Relaxed structures from a DFT study of an O vacancy near the interface of monoclinic HfO2(001) on amorphous SiO2

They can include metastable forms and reference structures, such as a clean host or a free molecule. Learned potentials proposed many of the starting structures, and made any amorphous part.

A periodic cell (Hf50O177Si39, charge +2), relaxed in r2SCAN:
266
Lattice="11.4649 0 0 0.1224 11.5557 0 0 0 26.6217" pbc="T T T"
O 10.537 1.771 0.075
O 2.909 8.576 0.055
O 3.495 11.299 0.078
O 1.229 6.71 0.151
O 6.231 4.205 0.294
O 2.769 2.285 0.43
O 9.729 5.239 0.495
O 0.61 9.305 0.506
O 7.432 0.211 0.563
O 5.346 7.105 0.677
Hf 5.657 11.388 0.784
Hf 10.029 8.972 0.985
Hf 3.47 6.723 1.064
Hf 0.804 2.205 1.216
Hf 7.836 4.442 1.265
Hf 9.112 0.736 1.373
Hf 4.793 3.217 1.429
Hf 2.438 10.07 1.545
Hf 0.185 5.536 1.579
Hf 6.787 7.896 1.655
O 1.249 0.302 1.764
O 8.346 2.622 1.788
O 5.935 9.703 1.884
O 3.804 4.925 1.973
O 10.68 7.311 1.973
O 5.502 1.421 2.323
O 10.161 10.652 2.343
O 7.763 6.133 2.425
O 0.948 3.751 2.526
O 3.301 8.357 2.571
O 10.839 1.715 2.725
O 8.63 8.63 2.66
O 3.934 10.946 2.728
O 6.356 3.958 2.825
O 1.762 6.249 2.765
O 8.144 0.499 3.237
O 3.542 2.797 3.202
O 10.351 5.083 3.192
O 1.272 9.722 3.248
O 5.853 7.51 3.456
Hf 7.19 2.245 3.71
Hf 2.668 4.587 3.745
Hf 9.519 6.943 3.699
Hf 0.361 11.543 3.653
Hf 4.868 9.323 3.758
Hf 3.982 1.027 4.043
Hf 1.793 7.924 4.143
Hf 8.683 10.257 4.088
Hf 10.888 3.323 4.161
Hf 6.328 5.644 4.2
O 1.962 0.739 4.419
O 8.886 3.001 4.498
O 11.25 7.536 4.539
O 6.679 9.971 4.463
O 4.358 5.295 4.572
O 5.881 1.291 5.014
O 10.562 10.535 5.014
O 1.328 3.608 5.104
O 8.239 5.912 5.082
O 3.672 8.232 5.156
O 11.178 1.451 5.332
O 8.973 8.371 5.342
O 4.397 10.708 5.335
O 6.635 3.755 5.394
O 2.084 6.066 5.397
O 3.614 2.047 5.896
O 10.517 4.379 5.938
O 1.38 8.972 5.901
O 8.296 11.3 5.889
O 5.977 6.596 6.042
Hf 1.608 1.726 6.308
Hf 10.867 8.616 6.342
Hf 6.299 10.955 6.306
Hf 8.504 4.045 6.359
Hf 3.942 6.346 6.406
Hf 9.915 0.408 6.711
Hf 5.331 2.748 6.736
Hf 0.785 5.056 6.798
Hf 7.715 7.35 6.789
Hf 3.125 9.649 6.756
O 8.996 2.233 7.133
O 6.742 9.13 7.107
O 2.175 11.448 7.059
O 4.405 4.537 7.178
O 11.331 6.852 7.217
O 6.223 1.046 7.65
O 10.898 10.273 7.627
O 1.673 3.345 7.722
O 8.587 5.655 7.743
O 4.019 7.959 7.771
O 4.796 10.521 7.935
O 0.117 1.284 7.956
O 7.041 3.62 8
O 2.456 5.918 8.033
O 9.365 8.197 8.02
O 8.823 0.073 8.5
O 2.008 9.299 8.494
O 4.29 2.43 8.557
O 11.169 4.707 8.614
O 6.682 7.041 8.673
Hf 7.927 1.871 8.917
Hf 1.108 11.117 8.899
Hf 3.336 4.216 8.995
Hf 5.681 8.814 8.958
Hf 10.24 6.52 9.07
Hf 4.704 0.598 9.308
Hf 0.173 2.894 9.391
Hf 7.116 5.212 9.431
Hf 9.379 9.832 9.365
Hf 2.498 7.566 9.466
O 2.715 0.254 9.707
O 7.395 9.545 9.742
O 9.65 2.43 9.879
O 5.109 4.906 9.865
O 0.528 7.125 9.911
O 11.258 10.143 10.203
O 6.592 0.861 10.258
O 2.042 3.184 10.336
O 8.982 5.369 10.358
O 4.438 7.748 10.395
O 7.345 3.305 10.542
O 5.14 10.248 10.522
O 0.479 1.01 10.564
O 2.835 5.62 10.626
O 9.68 7.938 10.723
O 4.327 1.614 11.113
O 2.114 8.881 11.093
O 8.967 10.994 11.128
O 11.261 3.879 11.261
O 6.733 6.155 11.511
Hf 2.323 1.244 11.582
Hf 9.22 3.65 11.594
Hf 4.723 5.951 11.62
Hf 7.056 10.508 11.614
Hf 0.102 8.299 11.698
Hf 10.623 0.025 11.837
Hf 6.134 2.232 11.807
Hf 3.846 9.509 11.913
Hf 1.569 4.61 12.035
Hf 8.385 7.083 12.418
O 7.523 8.819 12.403
O 3.009 11.17 12.401
O 5.021 3.897 12.462
O 1.449 6.91 12.538
O 11 9.88 12.712
O 9.639 1.692 12.812
O 7.208 0.712 12.895
O 2.571 2.94 12.926
O 3.989 7.766 13.018
O 7.614 3.118 13.065
O 9.34 5.013 13.057
O 5.447 10.577 13.091
O 0.685 0.7 13.173
O 3.282 5.435 13.243
O 10.463 7.147 13.188
Si 4.042 3.209 13.592
O 0.469 4.827 13.643
Si 2.695 6.921 13.569
O 4.773 1.673 13.7
Si 8.248 1.748 13.664
Si 10.587 5.644 13.901
Si 5.021 0.092 14.27
O 1.573 9.839 14.271
O 7.965 6.982 14.392
Si 0.81 11.311 14.476
O 4.149 3.828 15.05
O 2.239 7.395 15.053
O 3.93 11.047 15.119
O 10.763 11.067 15.072
O 8.19 1.715 15.291
O 6.142 0.245 15.419
O 10.376 5.461 15.491
Si 1.558 8.791 15.522
O 8.912 9.165 15.526
O 1.508 0.402 15.742
Si 8.152 7.739 15.785
O 11.471 8.665 15.941
Si 10.306 9.807 15.994
Si 6.899 1.382 16.259
Si 2.874 11.08 16.32
O 6.739 8.028 16.515
O 5.986 2.703 16.556
Si 4.631 3.601 16.563
O 2.414 9.555 16.682
Si 10.198 5.909 17.014
O 8.957 6.936 16.977
O 3.376 2.872 17.276
O 4.86 5.046 17.257
O 10.157 10.322 17.511
O 3.334 0.244 17.641
O 0.07 6.634 17.571
O 7.255 0.754 17.712
O 4.528 7.694 17.725
Si 5.998 8.386 17.879
O 9.978 4.667 18.082
O 2.529 5.958 18.107
Si 4.111 6.178 18.149
O 6.115 9.983 18.098
Si 2.951 1.688 18.263
O 1.389 1.725 18.637
Si 1.124 6.402 18.755
Si 6.999 11.151 18.789
Si 10.005 10.578 19.077
O 6.571 7.756 19.295
O 8.41 10.656 19.436
O 10.644 0.391 19.46
O 3.873 1.877 19.58
Si 10.623 4.388 19.555
O 1.344 7.752 19.601
O 0.526 5.237 19.715
O 4.612 6.009 19.7
Si 0.293 1.494 19.807
O 10.732 9.395 19.927
O 5.917 0.156 19.998
O 10.926 2.865 19.956
Si 5.907 6.721 20.327
O 1.802 10.188 20.417
Si 0.733 8.952 20.463
Si 4.692 0.989 20.618
O 9.555 4.878 20.683
O 6.981 5.563 20.668
O 1.108 1.063 21.168
O 3.621 0.14 21.503
O 5.499 2.167 21.497
Si 8.247 5.099 21.519
Si 2.137 11.314 21.545
O 5.456 7.429 21.758
O 0.61 8.489 22.019
O 7.733 3.637 22.198
Si 6.491 2.746 22.541
O 8.548 6.208 22.694
O 1.702 10.66 22.988
Si 5.292 6.884 23.25
Si 0.761 9.355 23.373
O 6.239 5.582 23.547
O 3.835 6.434 23.692
O 10.759 9.793 23.871
O 6.252 2.183 23.988
Si 7.57 6.418 23.956
O 1.855 4.687 24.23
O 6.612 7.855 24.17
O 10.033 0.645 24.348
O 11.371 2.899 24.387
O 4.362 3.825 24.352
O 8.238 10.089 24.374
O 3.565 1.385 24.568
Si 3.369 5.107 24.616
O 1.356 8.448 24.574
O 10.826 5.434 24.717
Si 9.733 10.657 24.745
Si 4.844 2.359 24.867
Si 0.485 4.298 25
Si 11.113 1.519 25.171
O 8.269 6.027 25.306
Si 7.133 9.332 25.301
O 1.141 0.915 25.588
O 5.86 10.18 25.673
Si 9.844 6.165 25.769
Si 2.757 1.039 25.95
O 10.226 7.693 25.969
O 3.511 5.524 26.108
Si 1.39 8.216 26.172
O 5.223 1.909 26.368
O 9.866 10.646 26.356
O 0.644 4.055 26.616
O 7.847 8.626 26.59

A periodic cell (Hf50O177Si39, charge +1, net moment 1 μB), relaxed in r2SCAN:
266
Lattice="11.4649 0 0 0.1224 11.5557 0 0 0 26.6217" pbc="T T T"
O 0.66 4.05 0.034
O 2.963 8.578 0.009
O 10.546 1.829 0.111
O 1.308 6.676 0.15
O 8.018 8.859 0.127
O 3.5 11.279 0.107
O 6.199 4.157 0.288
O 2.845 2.284 0.489
O 9.71 5.237 0.465
O 0.665 9.261 0.507
O 7.486 0.22 0.646
O 5.537 7.054 0.629
Hf 3.643 6.712 0.815
Hf 5.71 11.369 0.781
Hf 10.057 8.986 0.981
Hf 0.835 2.197 1.233
Hf 7.824 4.454 1.228
Hf 9.169 0.755 1.412
Hf 4.787 3.187 1.428
Hf 2.465 10.034 1.539
Hf 0.199 5.545 1.568
Hf 6.885 7.945 1.67
O 1.26 0.281 1.77
O 8.353 2.652 1.806
O 3.692 4.91 1.779
O 5.936 9.688 1.91
O 10.691 7.31 1.973
O 5.517 1.42 2.372
O 7.795 6.127 2.428
O 10.178 10.651 2.396
O 0.958 3.738 2.538
O 3.332 8.305 2.524
O 10.863 1.708 2.739
O 8.675 8.624 2.719
O 3.933 10.932 2.75
O 6.343 3.983 2.816
O 1.682 6.228 2.834
O 3.58 2.828 3.224
O 10.361 5.073 3.19
O 8.187 0.526 3.288
O 1.302 9.706 3.256
O 5.913 7.525 3.452
Hf 7.193 2.262 3.703
Hf 2.657 4.603 3.712
Hf 9.547 6.93 3.704
Hf 4.878 9.307 3.746
Hf 0.383 11.525 3.656
Hf 4.007 1.025 4.038
Hf 1.813 7.899 4.117
Hf 8.706 10.264 4.105
Hf 10.899 3.326 4.155
Hf 6.352 5.654 4.175
O 1.978 0.754 4.41
O 8.896 3.011 4.505
O 4.362 5.348 4.492
O 6.69 9.983 4.463
O 11.264 7.535 4.552
O 5.9 1.29 5.033
O 10.586 10.53 5.041
O 1.345 3.616 5.1
O 8.256 5.908 5.094
O 3.683 8.223 5.142
O 11.19 1.449 5.339
O 4.405 10.701 5.336
O 6.639 3.756 5.386
O 2.102 6.059 5.414
O 8.988 8.366 5.369
O 3.628 2.026 5.904
O 10.53 4.374 5.945
O 1.396 8.954 5.903
O 8.311 11.277 5.922
O 5.99 6.58 6.038
Hf 1.622 1.721 6.297
Hf 10.885 8.607 6.343
Hf 6.307 10.944 6.301
Hf 8.513 4.04 6.351
Hf 3.959 6.339 6.385
Hf 9.932 0.403 6.714
Hf 5.345 2.736 6.727
Hf 3.13 9.639 6.739
Hf 0.8 5.051 6.791
Hf 7.728 7.339 6.784
O 2.167 11.434 7.048
O 9.002 2.227 7.136
O 4.394 4.519 7.148
O 6.738 9.112 7.102
O 11.338 6.842 7.228
O 10.905 10.263 7.641
O 6.232 1.034 7.657
O 1.676 3.337 7.717
O 8.594 5.644 7.755
O 4.023 7.947 7.758
O 4.8 10.511 7.931
O 0.123 1.276 7.959
O 7.041 3.613 7.996
O 2.464 5.908 8.039
O 9.371 8.184 8.03
O 8.842 0.072 8.515
O 2.019 9.288 8.496
O 4.298 2.422 8.552
O 11.173 4.695 8.62
O 6.684 7.028 8.677
Hf 7.929 1.861 8.911
Hf 5.68 8.8 8.946
Hf 1.107 11.101 8.891
Hf 3.334 4.201 8.983
Hf 10.242 6.506 9.069
Hf 4.709 0.586 9.295
Hf 0.172 2.883 9.385
Hf 7.114 5.201 9.43
Hf 9.383 9.822 9.361
Hf 2.496 7.55 9.455
O 2.716 0.243 9.692
O 7.395 9.54 9.728
O 9.649 2.422 9.886
O 5.103 4.895 9.854
O 0.529 7.111 9.915
O 11.261 10.126 10.209
O 6.595 0.843 10.256
O 2.035 3.171 10.323
O 8.977 5.366 10.381
O 4.432 7.731 10.39
O 7.342 3.29 10.54
O 5.138 10.231 10.515
O 0.474 0.991 10.56
O 2.829 5.6 10.629
O 9.682 7.924 10.725
O 4.324 1.598 11.1
O 2.108 8.86 11.095
O 8.963 10.971 11.133
O 11.256 3.863 11.269
O 6.721 6.126 11.506
Hf 2.319 1.22 11.56
Hf 9.216 3.632 11.6
Hf 4.71 5.93 11.615
Hf 7.052 10.482 11.605
Hf 0.099 8.281 11.7
Hf 10.618 0.005 11.835
Hf 6.132 2.208 11.798
Hf 3.843 9.485 11.902
Hf 1.554 4.598 12.039
Hf 8.386 7.051 12.389
O 7.514 8.785 12.376
O 3.005 11.149 12.389
O 5.005 3.866 12.456
O 1.442 6.893 12.543
O 10.991 9.861 12.715
O 9.626 1.669 12.823
O 7.197 0.685 12.892
O 2.547 2.911 12.897
O 3.984 7.746 13.014
O 7.599 3.093 13.065
O 9.338 4.977 13.077
O 5.439 10.535 13.089
O 0.675 0.679 13.168
O 3.276 5.419 13.244
O 10.455 7.119 13.189
Si 4.019 3.152 13.561
Si 2.69 6.904 13.57
O 4.757 1.627 13.671
Si 8.231 1.723 13.668
O 0.464 4.814 13.66
Si 10.576 5.623 13.924
Si 5.002 0.055 14.258
O 1.561 9.824 14.27
O 7.945 6.956 14.356
Si 0.796 11.293 14.474
O 4.06 3.736 15.028
O 2.236 7.386 15.053
O 3.909 11.023 15.114
O 10.751 11.048 15.075
O 8.158 1.694 15.296
O 6.118 0.219 15.407
O 10.36 5.451 15.52
Si 1.545 8.778 15.522
O 8.901 9.139 15.493
O 1.493 0.394 15.734
Si 8.105 7.73 15.743
O 11.457 8.645 15.934
Si 10.286 9.782 15.986
Si 6.857 1.36 16.258
Si 2.856 11.072 16.318
O 6.672 8.059 16.414
O 5.94 2.684 16.535
Si 4.576 3.575 16.533
O 2.388 9.551 16.685
Si 10.122 5.904 17.041
O 8.871 6.917 16.952
O 4.771 5.067 17.111
O 3.346 2.871 17.308
O 10.116 10.29 17.503
O 3.317 0.242 17.634
O 11.436 6.655 17.618
O 7.191 0.724 17.711
O 4.467 7.683 17.665
Si 5.957 8.337 17.816
O 9.884 4.684 18.132
O 2.441 5.965 18.066
Si 4.034 6.16 18.062
O 6.083 9.926 18.116
Si 2.923 1.675 18.281
O 1.358 1.703 18.643
Si 1.055 6.396 18.772
Si 6.949 11.114 18.793
O 6.577 7.598 19.141
Si 9.967 10.561 19.071
O 10.607 0.378 19.439
O 8.373 10.643 19.427
O 3.84 1.852 19.598
Si 10.537 4.387 19.607
O 4.58 5.889 19.565
O 1.304 7.736 19.624
O 0.448 5.238 19.736
Si 0.251 1.484 19.808
O 10.882 2.853 19.944
O 10.694 9.383 19.922
O 5.869 0.128 19.998
Si 5.872 6.605 20.205
O 1.758 10.174 20.43
Si 0.688 8.94 20.48
Si 4.656 0.965 20.64
O 6.925 5.439 20.581
O 9.483 4.813 20.775
O 1.059 1.047 21.171
O 3.575 0.125 21.517
O 5.46 2.133 21.525
O 5.38 7.38 21.541
Si 8.14 5.11 21.563
Si 2.093 11.301 21.559
O 0.547 8.492 22.036
O 7.593 3.698 22.334
Si 6.428 2.694 22.605
O 8.353 6.28 22.654
O 3.643 5.816 22.989
Si 4.814 6.956 23.01
O 1.662 10.652 23.002
Si 0.733 9.34 23.398
O 6.018 6.089 23.747
O 10.753 9.782 23.949
O 6.288 1.97 23.997
Si 7.488 6.698 23.982
O 10.191 0.698 24.325
O 1.91 4.421 24.307
O 7.269 8.259 24.269
O 11.283 2.974 24.415
O 4.504 3.713 24.363
Si 3.421 4.97 24.369
O 3.592 1.327 24.606
O 1.365 8.411 24.562
O 8.292 10.53 24.552
O 10.916 5.507 24.744
Si 9.847 10.779 24.821
Si 4.916 2.237 24.891
Si 0.494 4.31 25.043
Si 11.146 1.606 25.215
O 8.264 5.992 25.213
Si 7.333 9.484 25.35
O 1.177 1.039 25.665
O 3.663 5.851 25.662
Si 9.805 6.17 25.729
O 5.965 10.201 25.759
Si 2.799 1.042 26.004
O 10.219 7.687 25.993
Si 1.436 8.181 26.16
O 5.27 1.822 26.406
O 10.053 10.753 26.431

A periodic cell (Hf50O177Si39, charge +2), relaxed in r2SCAN:
266
Lattice="11.4649 0 0 0.1224 11.5557 0 0 0 26.6217" pbc="T T T"
O 0.76 4.021 0.028
O 10.588 1.819 0.124
O 1.423 6.635 0.113
O 8.073 8.822 0.111
O 3.552 11.259 0.108
O 6.283 4.138 0.281
O 9.764 5.201 0.398
O 2.917 2.269 0.518
O 0.729 9.224 0.506
O 5.559 7.064 0.574
O 7.521 0.153 0.697
Hf 3.681 6.688 0.817
Hf 5.736 11.327 0.875
Hf 10.108 8.96 0.99
Hf 7.905 4.408 1.237
Hf 0.878 2.159 1.254
Hf 9.211 0.713 1.429
Hf 4.851 3.184 1.449
Hf 2.514 9.996 1.529
Hf 0.251 5.512 1.569
Hf 6.932 7.887 1.658
O 1.318 0.249 1.771
O 8.403 2.606 1.817
O 3.763 4.906 1.796
O 6.01 9.633 1.93
O 10.744 7.273 1.96
O 5.559 1.401 2.38
O 7.843 6.092 2.405
O 10.23 10.608 2.402
O 0.998 3.711 2.54
O 3.378 8.253 2.482
O 10.912 1.669 2.745
O 8.719 8.584 2.71
O 4.014 10.899 2.72
O 6.394 3.948 2.816
O 1.722 6.195 2.824
O 3.63 2.812 3.227
O 10.387 5.033 3.152
O 1.367 9.679 3.25
O 8.237 0.493 3.306
O 5.943 7.474 3.426
Hf 7.237 2.227 3.723
Hf 2.692 4.575 3.73
Hf 9.585 6.897 3.704
Hf 0.426 11.491 3.67
Hf 4.927 9.267 3.752
Hf 4.041 1 4.051
Hf 1.843 7.869 4.12
Hf 8.74 10.225 4.12
Hf 10.934 3.298 4.165
Hf 6.382 5.618 4.185
O 2.018 0.726 4.409
O 8.934 2.987 4.512
O 4.395 5.312 4.506
O 11.297 7.506 4.547
O 6.723 9.941 4.474
O 5.931 1.264 5.036
O 10.622 10.507 5.043
O 1.377 3.595 5.1
O 8.286 5.887 5.08
O 3.711 8.199 5.126
O 11.226 1.427 5.342
O 4.434 10.677 5.327
O 6.673 3.731 5.39
O 2.132 6.038 5.411
O 9.022 8.342 5.366
O 3.657 2.007 5.902
O 10.558 4.368 5.931
O 1.423 8.932 5.894
O 8.338 11.251 5.924
O 6.016 6.566 6.03
Hf 1.649 1.705 6.312
Hf 6.33 10.929 6.312
Hf 8.542 4.026 6.362
Hf 3.985 6.323 6.395
Hf 10.911 8.593 6.351
Hf 9.953 0.389 6.725
Hf 5.367 2.725 6.741
Hf 3.15 9.625 6.741
Hf 0.822 5.04 6.802
Hf 7.748 7.331 6.79
O 9.027 2.217 7.144
O 6.757 9.1 7.109
O 2.189 11.419 7.053
O 4.419 4.509 7.158
O 11.361 6.831 7.232
O 10.923 10.249 7.642
O 6.249 1.021 7.661
O 1.692 3.324 7.718
O 8.608 5.635 7.746
O 4.04 7.937 7.752
O 4.814 10.501 7.933
O 0.143 1.262 7.965
O 7.059 3.6 7.999
O 2.48 5.896 8.042
O 9.386 8.175 8.033
O 8.856 0.062 8.515
O 2.029 9.275 8.49
O 4.308 2.413 8.554
O 11.182 4.684 8.616
O 6.695 7.021 8.672
Hf 7.941 1.85 8.923
Hf 1.118 11.087 8.904
Hf 3.343 4.193 8.996
Hf 5.689 8.793 8.956
Hf 10.251 6.497 9.076
Hf 4.712 0.578 9.305
Hf 0.176 2.874 9.395
Hf 7.117 5.195 9.434
Hf 9.384 9.812 9.373
Hf 2.496 7.545 9.467
O 2.721 0.238 9.701
O 7.395 9.543 9.735
O 9.656 2.41 9.9
O 5.105 4.891 9.862
O 0.529 7.105 9.928
O 11.26 10.126 10.217
O 6.593 0.848 10.264
O 2.036 3.174 10.328
O 8.982 5.357 10.367
O 4.432 7.731 10.39
O 7.347 3.288 10.543
O 5.139 10.233 10.523
O 0.479 0.989 10.567
O 2.827 5.602 10.638
O 9.678 7.926 10.728
O 4.321 1.601 11.105
O 2.106 8.867 11.094
O 8.958 10.983 11.134
O 11.254 3.865 11.275
O 6.721 6.131 11.496
Hf 2.316 1.23 11.572
Hf 9.212 3.636 11.608
Hf 4.706 5.937 11.621
Hf 7.046 10.502 11.615
Hf 0.087 8.297 11.71
Hf 10.608 0.024 11.842
Hf 6.125 2.223 11.804
Hf 3.837 9.5 11.91
Hf 1.539 4.615 12.054
Hf 8.365 7.065 12.399
O 7.503 8.803 12.379
O 2.991 11.157 12.402
O 4.993 3.883 12.456
O 1.426 6.911 12.555
O 10.978 9.879 12.722
O 9.612 1.686 12.84
O 7.187 0.707 12.906
O 2.534 2.93 12.904
O 3.975 7.763 13.021
O 7.588 3.116 13.068
O 9.318 5.005 13.065
O 5.43 10.562 13.1
O 0.657 0.694 13.179
O 3.262 5.439 13.248
O 10.428 7.146 13.212
Si 4.006 3.178 13.568
Si 2.679 6.925 13.578
O 4.738 1.653 13.682
Si 8.214 1.75 13.685
O 0.44 4.84 13.674
Si 10.548 5.644 13.931
Si 4.987 0.081 14.27
O 1.539 9.843 14.28
O 7.859 6.971 14.351
Si 0.773 11.311 14.486
O 4.05 3.789 15.024
O 2.227 7.408 15.063
O 3.896 11.04 15.125
O 10.733 11.062 15.102
O 8.122 1.747 15.314
O 6.092 0.266 15.428
O 10.284 5.462 15.52
Si 1.532 8.801 15.533
O 8.903 9.128 15.451
O 1.476 0.418 15.738
Si 8.038 7.77 15.72
O 11.451 8.668 15.967
Si 10.261 9.786 15.996
Si 6.818 1.421 16.273
Si 2.838 11.098 16.324
O 6.623 8.211 16.385
Si 4.516 3.614 16.542
O 5.892 2.743 16.557
O 2.377 9.576 16.694
O 8.743 6.915 16.939
Si 10.004 5.913 17.033
O 4.675 5.108 17.153
O 3.269 2.897 17.275
O 10.018 10.261 17.516
O 3.281 0.277 17.643
O 11.306 6.674 17.62
O 4.402 7.746 17.614
O 7.141 0.797 17.733
Si 5.866 8.468 17.762
Si 3.916 6.242 18.028
O 9.755 4.703 18.136
O 2.327 6.021 18.073
O 5.955 10.039 18.15
Si 2.849 1.71 18.264
O 1.279 1.715 18.612
Si 0.922 6.432 18.773
Si 6.857 11.218 18.829
O 6.515 7.723 19.092
Si 9.866 10.588 19.074
O 10.522 0.406 19.401
O 8.273 10.683 19.438
O 3.736 1.933 19.59
Si 10.407 4.393 19.606
O 4.455 6.055 19.565
O 1.195 7.777 19.607
Si 0.171 1.501 19.776
O 0.287 5.3 19.761
O 10.817 2.878 19.923
O 5.808 0.286 20.035
O 10.594 9.432 19.965
Si 5.814 6.707 20.091
O 1.683 10.201 20.418
O 6.787 5.518 20.544
Si 0.6 8.98 20.477
Si 4.563 1.099 20.671
O 9.294 4.713 20.775
O 0.968 1.068 21.149
O 3.492 0.182 21.501
O 5.336 7.456 21.536
Si 2.021 11.338 21.536
O 5.198 2.314 21.599
Si 7.975 5.111 21.552
O 0.514 8.499 22.031
O 7.231 3.908 22.448
O 8.248 6.388 22.524
Si 6.021 2.93 22.794
Si 4.991 6.583 22.783
O 3.679 5.753 22.981
O 1.617 10.674 22.987
Si 0.721 9.344 23.391
O 6.324 1.784 23.899
O 6.058 6.19 23.851
Si 7.601 6.809 23.949
O 4.776 3.585 24.039
O 10.741 9.74 23.977
O 10.26 0.675 24.334
O 2.051 4.24 24.287
O 7.285 8.332 24.252
O 11.34 2.952 24.419
Si 3.537 4.81 24.365
O 1.407 8.412 24.533
O 3.622 1.348 24.64
O 8.314 10.578 24.598
O 11.084 5.5 24.726
Si 9.878 10.778 24.842
Si 5.065 2.025 24.891
Si 0.602 4.255 25.042
O 8.416 6.031 25.079
Si 11.193 1.591 25.233
Si 7.365 9.528 25.389
O 1.228 1.039 25.693
O 3.839 5.604 25.67
Si 9.932 6.154 25.686
O 5.981 10.203 25.795
Si 2.84 1.033 26.046
O 10.336 7.664 25.984
Si 1.486 8.157 26.134
O 5.368 1.793 26.425
O 10.103 10.736 26.45
O 3.026 8.545 26.576
